Trigonal In2WO6 from first principles

In2WO6 was built from Al2WO6 (P-31m; itself a constructed crystal) by replacing Al by In.

How was it computed?
Structure relaxed by HSE06 in our DFT code. Relaxed separately: r2SCAN (our DFT code), the hybrid HSE12+SOC (our DFT code) and the machine-learned potential SevenNet-0+D3(BJ).

Computing times, on virtual CPUs of a shared AMD EPYC server
Method | k-points | One run
HSE06 (our DFT code) | 6×6×6 | 61 s on 2 CPUs
r2SCAN (our DFT code) | 6×6×6 | 24 s on 1 CPU
LAK (VASP) | 6×6×6 | not given
HSE12+SOC (our DFT code) | 4×4×4 | 3 min on 2 CPUs
SevenNet-0+D3(BJ) | n/a | under 1 s on 1 CPU
One run is the wall time to compute the 9-atom cell from scratch, at fixed geometry with those k-points, plus any analysis of its bands, orbitals and charges, which differs between methods. Semilocal runs correct the energies, forces and stresses of HSE12+SOC (our DFT code) for a coarse k-mesh, and a single run's time leaves them out.

HSE12 is a refit of the screened hybrid HSE06, with more exact exchange.

What does the calculation predict?
Property | HSE06 | r2SCAN | HSE12+SOC | SevenNet-0+D3(BJ)
Band gap (eV) | 4.05 | 3.02 | 4.51 | n/a
Formation energy (eV/atom) | −1.738 | −1.967 | n/a | n/a
Volume per atom (Å³) | 11.75 | 11.83 | 11.65 | 12.13
Bulk modulus (GPa) | n/a | n/a | 226 | 193
Shear modulus (GPa) | n/a | n/a | 110 | 82
Debye temperature from elasticity (K) | n/a | n/a | 540 | 471

In HSE06 the gap is indirect.

What is known of its stability?
At 0 K, HSE06 finds no imaginary vibration at the zone centre.

Where are the atoms?
The crystal is trigonal (P-31m). Its primitive cell in POSCAR format:
In2WO6
1.0
2.6229 -4.543 0
2.6229 4.543 0
0 0 4.437
O In W
6 2 1
Direct
0.3037 0 0.2587
0.6963 0 0.7413
0 0.3037 0.2587
0 0.6963 0.7413
0.6963 0.6963 0.2587
0.3037 0.3037 0.7413
0.3333 0.6667 0
0.6667 0.3333 0
0 0 0.5

In has 6 O at 2.16 Å; W has 6 O at 1.92 Å.